Relaxed structures from a DFT study of B at the Σ5 (001) twist grain boundary in fcc Rh

They can include metastable forms and reference structures, such as a clean host or a free molecule. Learned potentials proposed many of the starting structures, and made any amorphous part.

A periodic cell (BRh150), relaxed in r2SCAN with the first 20 atoms held:
151
Lattice="6.0093 6.0093 0 -6.0093 6.0093 0 -1.7949 2.9904 29.013" pbc="T T T"
Rh 1.199 3.612 0.053
Rh 1.199 9.621 0.053
Rh -1.803 6.61 1.849
Rh 4.206 6.611 1.849
Rh 0.623 1.818 2.097
Rh -0.586 4.186 2.097
Rh -4.228 5.393 2.096
Rh 1.781 5.392 2.096
Rh 0.623 7.827 2.097
Rh -3.02 9.035 2.098
Rh 2.989 9.035 2.098
Rh -0.586 10.195 2.097
Rh -1.814 4.178 28.816
Rh -4.18 5.386 28.814
Rh -3.021 7.82 28.818
Rh 2.988 7.82 28.818
Rh -5.389 9.029 28.817
Rh 0.62 9.029 28.817
Rh -1.814 10.187 28.816
Rh -4.18 11.394 28.814
Rh -1.212 2.395 3.909
Rh 1.197 3.61 3.95
Rh -2.407 4.826 3.911
Rh 3.603 4.826 3.911
Rh -0.019 6.016 3.912
Rh -3.602 7.211 3.913
Rh 2.407 7.21 3.912
Rh -1.213 8.404 3.909
Rh 1.196 9.619 3.948
Rh -0.02 12.025 3.911
Rh 0.586 1.804 5.819
Rh -0.623 4.217 5.819
Rh -4.217 5.424 5.824
Rh 1.791 5.424 5.824
Rh -1.815 6.618 5.821
Rh 4.193 6.618 5.818
Rh 0.587 7.812 5.82
Rh -3.009 9.02 5.82
Rh 2.998 9.02 5.819
Rh -0.62 10.225 5.819
Rh -1.216 2.416 7.714
Rh 1.176 3.621 7.717
Rh -2.432 4.815 7.716
Rh -0.02 6.023 7.718
Rh -3.62 7.229 7.718
Rh 2.392 7.227 7.718
Rh -1.214 8.425 7.716
Rh 1.177 9.627 7.721
Rh -2.43 10.823 7.715
Rh -0.022 12.031 7.715
Rh -0.628 4.228 9.615
Rh -4.237 5.428 9.611
Rh 1.78 5.425 9.615
Rh -1.832 6.62 9.612
Rh 4.179 6.619 9.613
Rh -5.441 7.831 9.602
Rh 0.585 7.828 9.618
Rh -3.039 9.035 9.614
Rh 2.972 9.031 9.619
Rh -0.623 10.242 9.617
Rh -1.231 2.421 11.499
Rh 1.175 3.63 11.527
Rh -2.454 4.83 11.519
Rh -0.01 6.015 11.503
Rh -3.669 7.228 11.493
Rh 2.375 7.215 11.525
Rh -1.236 8.442 11.477
Rh 1.178 9.653 11.527
Rh -2.442 10.844 11.531
Rh -0.018 12.036 11.534
Rh -0.66 4.21 13.338
Rh -1.833 6.645 13.293
Rh 0.557 7.853 13.33
Rh -3.029 9.016 13.335
Rh 4.197 6.65 13.355
Rh -5.444 7.851 13.366
Rh 2.982 9.002 13.355
Rh -0.653 10.237 13.36
Rh -4.218 5.428 13.599
Rh 1.794 5.408 13.586
B -0.498 6.579 14.918
Rh -1.18 2.38 15.408
Rh -1.193 8.486 15.388
Rh -2.427 5.935 15.646
Rh 1.365 7.19 15.632
Rh 0.072 4.731 15.661
Rh -4.759 7.182 15.657
Rh -3.599 9.594 15.676
Rh 2.426 9.601 15.686
Rh 0.08 10.817 15.669
Rh -2.354 11.943 15.661
Rh -1.758 4.153 17.506
Rh -4.167 5.386 17.538
Rh 1.858 5.374 17.532
Rh -0.563 6.598 17.495
Rh -2.968 7.788 17.497
Rh 3.068 7.784 17.51
Rh -5.377 8.963 17.525
Rh 0.638 8.99 17.502
Rh -1.755 10.166 17.491
Rh -0.564 12.601 17.489
Rh -1.157 2.376 19.416
Rh 0.03 4.784 19.397
Rh -2.354 5.987 19.397
Rh -4.772 7.179 19.418
Rh 1.233 7.189 19.397
Rh -1.164 8.381 19.398
Rh -3.565 9.58 19.403
Rh 2.443 9.58 19.402
Rh 0.02 10.786 19.405
Rh -2.36 11.997 19.404
Rh -1.778 4.184 21.3
Rh -4.174 5.386 21.297
Rh 1.834 5.385 21.302
Rh -0.563 6.587 21.304
Rh -2.971 7.783 21.301
Rh 3.033 7.783 21.299
Rh -5.379 8.998 21.298
Rh 0.629 8.996 21.297
Rh -1.778 10.19 21.298
Rh -0.566 12.594 21.306
Rh 0.03 4.789 23.199
Rh -2.379 5.983 23.199
Rh -4.784 7.198 23.198
Rh 1.225 7.199 23.199
Rh -7.194 8.394 23.194
Rh -1.184 8.393 23.195
Rh -3.582 9.595 23.195
Rh 2.427 9.594 23.194
Rh 0.03 10.797 23.199
Rh -2.379 11.994 23.199
Rh -1.777 4.192 25.093
Rh -4.191 5.401 25.093
Rh -0.585 6.595 25.09
Rh -2.985 7.79 25.091
Rh 3.025 7.789 25.092
Rh -5.399 8.996 25.093
Rh 0.611 8.996 25.093
Rh -1.775 10.202 25.094
Rh -4.191 11.41 25.093
Rh -0.584 12.604 25.09
Rh 0.007 4.81 27.003
Rh -2.38 6.003 27.002
Rh -4.81 7.196 27.002
Rh 1.199 7.196 27.002
Rh -7.196 8.388 27.004
Rh -1.188 8.387 27.004
Rh -3.595 9.604 26.964
Rh 2.415 9.603 26.965
Rh 0.008 10.819 27.003
Rh -2.38 12.012 27.002

A periodic cell (BRh150), relaxed in r2SCAN with the first 20 atoms held:
151
Lattice="6.0093 6.0093 0 -6.0093 6.0093 0 -1.7949 2.9904 29.013" pbc="T T T"
Rh 1.199 3.612 0.053
Rh 1.199 9.621 0.053
Rh -1.803 6.61 1.849
Rh 4.206 6.611 1.849
Rh 0.623 1.818 2.097
Rh -0.586 4.186 2.097
Rh -4.228 5.393 2.096
Rh 1.781 5.392 2.096
Rh 0.623 7.827 2.097
Rh -3.02 9.035 2.098
Rh 2.989 9.035 2.098
Rh -0.586 10.195 2.097
Rh -1.814 4.178 28.816
Rh -4.18 5.386 28.814
Rh -3.021 7.82 28.818
Rh 2.988 7.82 28.818
Rh -5.389 9.029 28.817
Rh 0.62 9.029 28.817
Rh -1.814 10.187 28.816
Rh -4.18 11.394 28.814
Rh -1.21 2.398 3.909
Rh -2.404 4.828 3.912
Rh 3.606 4.83 3.911
Rh -0.016 6.018 3.912
Rh -3.599 7.213 3.912
Rh 2.41 7.214 3.912
Rh -1.21 8.407 3.909
Rh 1.198 9.622 3.948
Rh -0.017 12.029 3.913
Rh 1.2 3.612 3.95
Rh 0.592 1.809 5.82
Rh -0.618 4.222 5.819
Rh -4.212 5.429 5.824
Rh 1.797 5.429 5.823
Rh -1.81 6.624 5.82
Rh 4.198 6.624 5.819
Rh 0.592 7.818 5.819
Rh -3.005 9.026 5.82
Rh 3.004 9.025 5.821
Rh -0.616 10.231 5.818
Rh -1.207 2.426 7.718
Rh 1.185 3.629 7.718
Rh -2.421 4.822 7.715
Rh -0.012 6.031 7.716
Rh -3.609 7.237 7.719
Rh 2.398 7.236 7.718
Rh -1.207 8.434 7.714
Rh 1.184 9.633 7.72
Rh -2.425 10.831 7.717
Rh -0.015 12.038 7.715
Rh -0.614 4.246 9.622
Rh -4.223 5.444 9.604
Rh 1.782 5.437 9.623
Rh -1.816 6.632 9.617
Rh 4.187 6.623 9.608
Rh -5.428 7.838 9.602
Rh 0.592 7.833 9.624
Rh -3.027 9.046 9.616
Rh 2.982 9.044 9.617
Rh -0.611 10.249 9.615
Rh -1.213 2.433 11.479
Rh 1.19 3.632 11.522
Rh -2.442 4.844 11.511
Rh -0.002 6.039 11.521
Rh -3.643 7.23 11.492
Rh 2.393 7.236 11.516
Rh -1.225 8.458 11.484
Rh 1.186 9.668 11.509
Rh -2.438 10.857 11.524
Rh -0.008 12.047 11.527
Rh -3.012 9.013 13.339
Rh 3.004 9.027 13.331
Rh -0.662 4.173 13.372
Rh -1.869 6.674 13.361
Rh 4.217 6.681 13.351
Rh -5.425 7.852 13.359
Rh 0.59 7.965 13.384
Rh -0.663 10.257 13.357
Rh -4.217 5.418 13.609
Rh 1.889 5.405 13.627
B -0.02 6.1 14.099
Rh -1.173 2.376 15.417
Rh -1.194 8.39 15.43
Rh -4.762 7.159 15.65
Rh 0.042 4.764 15.728
Rh -2.392 5.933 15.68
Rh 1.251 7.151 15.685
Rh -3.597 9.575 15.68
Rh 2.397 9.576 15.661
Rh 0.047 10.794 15.666
Rh -2.374 11.95 15.658
Rh -1.774 4.138 17.497
Rh -4.18 5.365 17.517
Rh 1.84 5.361 17.54
Rh -0.588 6.586 17.513
Rh -2.971 7.771 17.492
Rh 3.051 7.773 17.492
Rh -5.382 8.935 17.523
Rh 0.615 8.969 17.493
Rh -1.77 10.159 17.485
Rh -0.577 12.587 17.482
Rh -1.174 2.358 19.409
Rh 0.016 4.764 19.402
Rh -2.373 5.969 19.403
Rh -4.781 7.163 19.418
Rh 1.226 7.179 19.402
Rh -1.177 8.375 19.406
Rh -3.577 9.565 19.405
Rh 2.429 9.567 19.399
Rh 0.016 10.775 19.4
Rh -2.37 11.983 19.401
Rh -1.787 4.171 21.299
Rh -4.186 5.374 21.301
Rh 1.824 5.376 21.299
Rh -0.573 6.576 21.302
Rh -2.981 7.772 21.302
Rh 3.025 7.773 21.298
Rh -5.388 8.984 21.298
Rh 0.619 8.986 21.298
Rh -1.789 10.182 21.3
Rh -0.575 12.583 21.306
Rh 0.023 4.78 23.197
Rh -2.386 5.975 23.198
Rh -4.791 7.19 23.199
Rh 1.217 7.19 23.198
Rh -7.201 8.386 23.194
Rh -1.192 8.384 23.194
Rh -3.589 9.587 23.195
Rh 2.42 9.586 23.195
Rh 0.022 10.789 23.2
Rh -2.387 11.987 23.199
Rh -1.781 4.186 25.093
Rh -4.196 5.395 25.092
Rh -0.59 6.589 25.09
Rh -2.99 7.784 25.091
Rh 3.019 7.783 25.093
Rh -5.404 8.991 25.092
Rh 0.606 8.99 25.093
Rh -1.781 10.196 25.093
Rh -4.197 11.405 25.093
Rh -0.589 12.599 25.09
Rh 0.004 4.807 27.002
Rh -2.383 6 27.002
Rh -4.812 7.193 27.002
Rh 1.197 7.193 27.002
Rh -7.199 8.385 27.004
Rh -1.19 8.384 27.004
Rh -3.597 9.6 26.964
Rh 2.413 9.601 26.964
Rh 0.005 10.816 27.003
Rh -2.382 12.009 27.002

A periodic cell (BRh150), relaxed in r2SCAN with the first 20 atoms held:
151
Lattice="6.0093 6.0093 0 -6.0093 6.0093 0 -1.7949 2.9904 29.013" pbc="T T T"
Rh 1.199 3.612 0.053
Rh 1.199 9.621 0.053
Rh -1.803 6.61 1.849
Rh 4.206 6.611 1.849
Rh 0.623 1.818 2.097
Rh -0.586 4.186 2.097
Rh -4.228 5.393 2.096
Rh 1.781 5.392 2.096
Rh 0.623 7.827 2.097
Rh -3.02 9.035 2.098
Rh 2.989 9.035 2.098
Rh -0.586 10.195 2.097
Rh -1.814 4.178 28.816
Rh -4.18 5.386 28.814
Rh -3.021 7.82 28.818
Rh 2.988 7.82 28.818
Rh -5.389 9.029 28.817
Rh 0.62 9.029 28.817
Rh -1.814 10.187 28.816
Rh -4.18 11.394 28.814
Rh -1.21 2.383 3.908
Rh 1.2 3.6 3.95
Rh -2.405 4.814 3.911
Rh 3.605 4.815 3.912
Rh -0.017 6.006 3.911
Rh -3.599 7.2 3.912
Rh 2.41 7.2 3.912
Rh -1.21 8.393 3.909
Rh 1.199 9.61 3.949
Rh -0.017 12.015 3.912
Rh 0.591 1.782 5.82
Rh -0.615 4.196 5.819
Rh -4.212 5.403 5.824
Rh 1.798 5.403 5.824
Rh -1.81 6.595 5.82
Rh 4.199 6.597 5.821
Rh 0.592 7.791 5.818
Rh -3.006 8.997 5.819
Rh 3.005 9 5.819
Rh -0.617 10.205 5.818
Rh -1.208 2.386 7.716
Rh 1.183 3.587 7.721
Rh -2.421 4.784 7.717
Rh -0.01 5.992 7.718
Rh -3.611 7.196 7.718
Rh 2.399 7.198 7.716
Rh -1.208 8.393 7.714
Rh 1.185 9.594 7.717
Rh -2.425 10.792 7.713
Rh -0.012 11.999 7.718
Rh -0.617 4.191 9.618
Rh -4.224 5.38 9.612
Rh 1.788 5.387 9.615
Rh -1.819 6.578 9.614
Rh 4.186 6.577 9.608
Rh -5.417 7.784 9.617
Rh 0.593 7.786 9.618
Rh -3.026 8.989 9.615
Rh 2.98 8.994 9.617
Rh -0.619 10.184 9.602
Rh -1.231 2.371 11.477
Rh 1.198 3.597 11.505
Rh -2.438 4.785 11.525
Rh -0.005 5.983 11.526
Rh -3.626 7.159 11.518
Rh 2.379 7.17 11.53
Rh -1.22 8.386 11.499
Rh 1.188 9.598 11.536
Rh -2.426 10.792 11.524
Rh -0.018 11.957 11.493
Rh -0.639 4.162 13.331
Rh 4.203 6.586 13.337
Rh -5.441 7.785 13.29
Rh -3.006 8.956 13.336
Rh -1.792 6.588 13.356
Rh 0.563 7.807 13.355
Rh 2.987 8.962 13.357
Rh -0.637 10.182 13.365
Rh -4.227 5.395 13.6
Rh 1.804 5.401 13.589
B 0.622 3.091 14.934
Rh -1.284 2.397 15.386
Rh -1.183 8.42 15.405
Rh 0.018 4.957 15.637
Rh -4.739 7.171 15.642
Rh -2.393 6.019 15.686
Rh 1.271 7.246 15.659
Rh -3.534 9.676 15.657
Rh 2.397 9.682 15.666
Rh 0.023 10.851 15.662
Rh -2.387 12.013 15.678
Rh -1.786 4.229 17.5
Rh -4.189 5.435 17.537
Rh 1.832 5.45 17.534
Rh -0.578 6.662 17.51
Rh -2.956 7.844 17.505
Rh 3.048 7.849 17.494
Rh -5.4 9.038 17.496
Rh 0.616 9.036 17.491
Rh -1.759 10.231 17.524
Rh -0.582 12.643 17.497
Rh -1.174 2.428 19.397
Rh 0.015 4.826 19.395
Rh -2.374 6.036 19.402
Rh -4.788 7.247 19.399
Rh 1.218 7.241 19.405
Rh -1.178 8.444 19.416
Rh -3.586 9.632 19.397
Rh 2.43 9.623 19.406
Rh 0.026 10.841 19.416
Rh -2.374 12.047 19.403
Rh -1.789 4.224 21.298
Rh -4.188 5.43 21.297
Rh 1.822 5.427 21.301
Rh -0.576 6.625 21.303
Rh -2.986 7.823 21.3
Rh 3.027 7.823 21.298
Rh -5.39 9.038 21.299
Rh 0.621 9.036 21.301
Rh -1.792 10.234 21.298
Rh -0.576 12.64 21.306
Rh 0.02 4.818 23.199
Rh -2.387 6.015 23.197
Rh -4.791 7.229 23.199
Rh 1.217 7.229 23.199
Rh -7.202 8.424 23.195
Rh -1.193 8.424 23.194
Rh -3.591 9.627 23.196
Rh 2.42 9.626 23.197
Rh 0.021 10.829 23.199
Rh -2.388 12.025 23.198
Rh -1.782 4.214 25.093
Rh -4.196 5.422 25.094
Rh -0.589 6.617 25.091
Rh -2.991 7.81 25.091
Rh 3.018 7.812 25.092
Rh -5.405 9.017 25.092
Rh 0.604 9.018 25.092
Rh -1.782 10.223 25.093
Rh -4.196 11.431 25.094
Rh -0.59 12.625 25.09
Rh 0.004 4.82 27.004
Rh -2.382 6.013 27.001
Rh -4.812 7.206 27.002
Rh 1.197 7.206 27.002
Rh -7.199 8.399 27.003
Rh -1.19 8.399 27.003
Rh -3.598 9.613 26.964
Rh 2.412 9.614 26.965
Rh 0.004 10.831 27.004
Rh -2.383 12.022 27.001

A periodic cell (BRh150), relaxed in r2SCAN with the first 20 atoms held:
151
Lattice="6.0093 6.0093 0 -6.0093 6.0093 0 -1.7949 2.9904 29.013" pbc="T T T"
Rh 1.199 3.612 0.053
Rh 1.199 9.621 0.053
Rh -1.803 6.61 1.849
Rh 4.206 6.611 1.849
Rh 0.623 1.818 2.097
Rh -0.586 4.186 2.097
Rh -4.228 5.393 2.096
Rh 1.781 5.392 2.096
Rh 0.623 7.827 2.097
Rh -3.02 9.035 2.098
Rh 2.989 9.035 2.098
Rh -0.586 10.195 2.097
Rh -1.814 4.178 28.816
Rh -4.18 5.386 28.814
Rh -3.021 7.82 28.818
Rh 2.988 7.82 28.818
Rh -5.389 9.029 28.817
Rh 0.62 9.029 28.817
Rh -1.814 10.187 28.816
Rh -4.18 11.394 28.814
Rh -1.201 2.398 3.909
Rh 1.208 3.613 3.95
Rh -2.395 4.829 3.911
Rh 3.614 4.828 3.912
Rh -0.008 6.02 3.911
Rh -3.591 7.213 3.912
Rh 2.419 7.212 3.911
Rh -1.202 8.408 3.909
Rh 1.207 9.622 3.949
Rh -0.008 12.028 3.912
Rh 0.609 1.81 5.82
Rh -0.6 4.223 5.819
Rh -4.195 5.43 5.824
Rh 1.814 5.429 5.824
Rh -1.794 6.623 5.821
Rh 4.216 6.623 5.819
Rh 0.608 7.817 5.819
Rh -2.988 9.025 5.82
Rh 3.021 9.026 5.817
Rh -0.599 10.231 5.82
Rh -1.182 2.424 7.714
Rh 1.209 3.627 7.72
Rh -2.4 4.821 7.717
Rh 0.012 6.029 7.718
Rh -3.586 7.237 7.718
Rh 2.423 7.24 7.715
Rh -1.182 8.432 7.716
Rh 1.208 9.636 7.719
Rh -2.397 10.832 7.717
Rh 0.015 12.039 7.714
Rh -0.585 4.241 9.619
Rh -4.191 5.433 9.615
Rh 1.822 5.441 9.611
Rh -1.787 6.628 9.613
Rh 4.225 6.644 9.597
Rh -5.387 7.838 9.615
Rh 0.627 7.835 9.617
Rh -2.994 9.044 9.617
Rh 3.014 9.042 9.618
Rh -0.581 10.251 9.613
Rh -1.185 2.432 11.499
Rh 1.224 3.659 11.52
Rh -2.396 4.839 11.525
Rh 0.039 6.036 11.524
Rh -3.6 7.221 11.503
Rh 2.42 7.229 11.534
Rh -1.173 8.447 11.477
Rh 1.228 9.658 11.533
Rh -2.383 10.883 11.494
Rh 0.025 12.049 11.525
Rh -1.763 6.656 13.331
Rh -5.405 7.875 13.339
Rh -2.969 9.045 13.289
Rh -0.598 10.243 13.337
Rh -0.612 4.233 13.355
Rh 4.242 6.648 13.366
Rh 0.622 7.867 13.36
Rh 3.046 9.023 13.353
Rh -4.205 5.417 13.587
Rh 1.825 5.421 13.599
B -3.027 7.705 14.914
Rh -1.216 2.378 15.407
Rh -1.121 8.401 15.389
Rh -2.417 5.843 15.636
Rh -3.67 9.633 15.645
Rh -0.004 4.779 15.687
Rh -4.875 7.132 15.656
Rh 1.212 7.126 15.664
Rh 2.339 9.561 15.662
Rh -0.01 10.803 15.679
Rh -2.422 11.964 15.659
Rh -1.821 4.136 17.509
Rh -4.231 5.348 17.535
Rh 1.79 5.364 17.537
Rh -0.613 6.57 17.499
Rh -3.008 7.769 17.497
Rh 2.995 7.771 17.489
Rh -5.451 8.963 17.506
Rh 0.564 8.959 17.495
Rh -1.818 10.173 17.497
Rh -0.641 12.585 17.523
Rh -1.218 2.354 19.416
Rh -0.026 4.763 19.402
Rh -2.414 5.974 19.395
Rh -4.822 7.175 19.399
Rh 1.182 7.183 19.407
Rh -1.222 8.37 19.397
Rh -3.619 9.561 19.397
Rh 2.393 9.566 19.404
Rh -0.026 10.771 19.403
Rh -2.425 11.978 19.416
Rh -1.821 4.174 21.299
Rh -4.219 5.373 21.301
Rh 1.79 5.371 21.297
Rh -0.608 6.576 21.303
Rh -3.017 7.77 21.3
Rh 2.99 7.772 21.302
Rh -5.422 8.985 21.3
Rh 0.584 8.985 21.298
Rh -1.821 10.178 21.301
Rh -0.606 12.585 21.303
Rh -0.004 4.78 23.197
Rh -2.411 5.976 23.199
Rh -4.816 7.188 23.199
Rh 1.192 7.189 23.199
Rh -7.226 8.385 23.194
Rh -1.218 8.384 23.195
Rh -3.616 9.585 23.196
Rh 2.395 9.586 23.196
Rh -0.003 10.788 23.197
Rh -2.412 11.984 23.199
Rh -1.8 4.186 25.093
Rh -4.214 5.395 25.093
Rh -0.607 6.588 25.091
Rh -3.007 7.784 25.091
Rh 3.002 7.783 25.091
Rh -5.421 8.99 25.093
Rh 0.588 8.989 25.094
Rh -1.798 10.196 25.092
Rh -4.214 11.404 25.093
Rh -0.607 12.599 25.091
Rh -0.004 4.806 27.002
Rh -2.391 5.999 27.002
Rh -4.822 7.193 27.003
Rh 1.188 7.192 27.003
Rh -7.207 8.384 27.004
Rh -1.198 8.385 27.004
Rh -3.606 9.6 26.964
Rh 2.404 9.6 26.965
Rh -0.003 10.816 27.002
Rh -2.392 12.009 27.002

A periodic cell (BRh150), relaxed in r2SCAN with the first 20 atoms held:
151
Lattice="6.0093 6.0093 0 -6.0093 6.0093 0 -1.7949 2.9904 29.013" pbc="T T T"
Rh 1.199 3.612 0.053
Rh 1.199 9.621 0.053
Rh -1.803 6.61 1.849
Rh 4.206 6.611 1.849
Rh 0.623 1.818 2.097
Rh -0.586 4.186 2.097
Rh -4.228 5.393 2.096
Rh 1.781 5.392 2.096
Rh 0.623 7.827 2.097
Rh -3.02 9.035 2.098
Rh 2.989 9.035 2.098
Rh -0.586 10.195 2.097
Rh -1.814 4.178 28.816
Rh -4.18 5.386 28.814
Rh -3.021 7.82 28.818
Rh 2.988 7.82 28.818
Rh -5.389 9.029 28.817
Rh 0.62 9.029 28.817
Rh -1.814 10.187 28.816
Rh -4.18 11.394 28.814
Rh -1.199 2.396 3.909
Rh 1.211 3.61 3.949
Rh -2.394 4.826 3.911
Rh 3.617 4.826 3.911
Rh -0.006 6.016 3.912
Rh -3.587 7.209 3.912
Rh 2.421 7.21 3.911
Rh -1.199 8.404 3.909
Rh 1.21 9.619 3.95
Rh -0.005 12.027 3.912
Rh 0.614 1.803 5.819
Rh -0.595 4.216 5.821
Rh -4.19 5.423 5.824
Rh 1.819 5.424 5.823
Rh -1.788 6.618 5.82
Rh 4.221 6.617 5.82
Rh 0.614 7.814 5.819
Rh -2.983 9.021 5.818
Rh 3.027 9.019 5.819
Rh -0.595 10.226 5.821
Rh -1.175 2.415 7.714
Rh 1.216 3.621 7.721
Rh -2.389 4.812 7.717
Rh 0.023 6.021 7.714
Rh -3.579 7.232 7.715
Rh 2.432 7.229 7.717
Rh -1.172 8.424 7.718
Rh 1.216 9.627 7.719
Rh -2.391 10.824 7.717
Rh 0.018 12.03 7.717
Rh -0.571 4.23 9.616
Rh -4.172 5.426 9.603
Rh 1.83 5.43 9.623
Rh -1.777 6.631 9.597
Rh 4.227 6.62 9.618
Rh -5.375 7.823 9.615
Rh 0.64 7.824 9.622
Rh -2.992 9.035 9.613
Rh 3.027 9.028 9.622
Rh -0.572 10.239 9.617
Rh -1.158 2.426 11.483
Rh 1.242 3.642 11.526
Rh -2.381 4.848 11.492
Rh 0.027 6.024 11.52
Rh -3.578 7.219 11.527
Rh 2.433 7.212 11.521
Rh -1.172 8.423 11.479
Rh 1.238 9.656 11.513
Rh -2.374 10.829 11.516
Rh 0.054 12.037 11.506
Rh -0.601 4.217 13.341
Rh -2.932 9.002 13.35
Rh -0.585 10.219 13.331
Rh -1.765 6.628 13.359
Rh 4.359 6.62 13.383
Rh -5.369 7.876 13.357
Rh 0.569 7.875 13.373
Rh 3.07 9.079 13.357
Rh 1.802 5.323 13.629
Rh -4.194 5.421 13.608
B 2.499 7.231 14.098
Rh -1.213 2.392 15.428
Rh -1.219 8.381 15.417
Rh -0.029 4.794 15.683
Rh -2.443 5.959 15.653
Rh -4.818 7.16 15.66
Rh 1.169 7.164 15.725
Rh -3.664 9.584 15.657
Rh 2.338 9.601 15.679
Rh -0.028 10.817 15.664
Rh -2.452 11.967 15.688
Rh -1.834 4.169 17.492
Rh -4.238 5.379 17.517
Rh 1.765 5.367 17.54
Rh -0.668 6.581 17.522
Rh -3.026 7.786 17.483
Rh 2.992 7.796 17.514
Rh -5.452 8.976 17.487
Rh 0.545 8.98 17.499
Rh -1.832 10.165 17.491
Rh -0.633 12.604 17.49
Rh -1.226 2.377 19.405
Rh -0.039 4.776 19.406
Rh -2.439 5.98 19.417
Rh -4.837 7.19 19.402
Rh 1.171 7.19 19.403
Rh -1.234 8.383 19.408
Rh -3.63 9.577 19.401
Rh 2.375 9.582 19.404
Rh -0.037 10.789 19.4
Rh -2.423 11.992 19.4
Rh -1.831 4.18 21.302
Rh -4.23 5.385 21.301
Rh 1.782 5.385 21.299
Rh -0.618 6.587 21.303
Rh -3.029 7.782 21.302
Rh 2.982 7.781 21.298
Rh -5.432 8.996 21.3
Rh 0.576 8.996 21.298
Rh -1.83 10.193 21.298
Rh -0.616 12.598 21.303
Rh -0.009 4.788 23.198
Rh -2.419 5.983 23.2
Rh -4.824 7.198 23.2
Rh 1.185 7.197 23.198
Rh -7.234 8.393 23.194
Rh -1.224 8.393 23.194
Rh -3.62 9.595 23.196
Rh 2.386 9.594 23.196
Rh -0.011 10.797 23.198
Rh -2.418 11.994 23.198
Rh -1.803 4.192 25.092
Rh -4.219 5.4 25.093
Rh -0.611 6.595 25.09
Rh -3.012 7.789 25.091
Rh 2.997 7.79 25.091
Rh -5.426 8.995 25.093
Rh 0.583 8.995 25.093
Rh -1.804 10.201 25.093
Rh -4.218 11.411 25.093
Rh -0.612 12.604 25.091
Rh -0.006 4.81 27.002
Rh -2.394 6.002 27.001
Rh -4.824 7.195 27.003
Rh 1.185 7.196 27.003
Rh -7.21 8.388 27.004
Rh -1.2 8.387 27.004
Rh -3.608 9.603 26.964
Rh 2.402 9.603 26.964
Rh -0.006 10.819 27.003
Rh -2.394 12.012 27.002
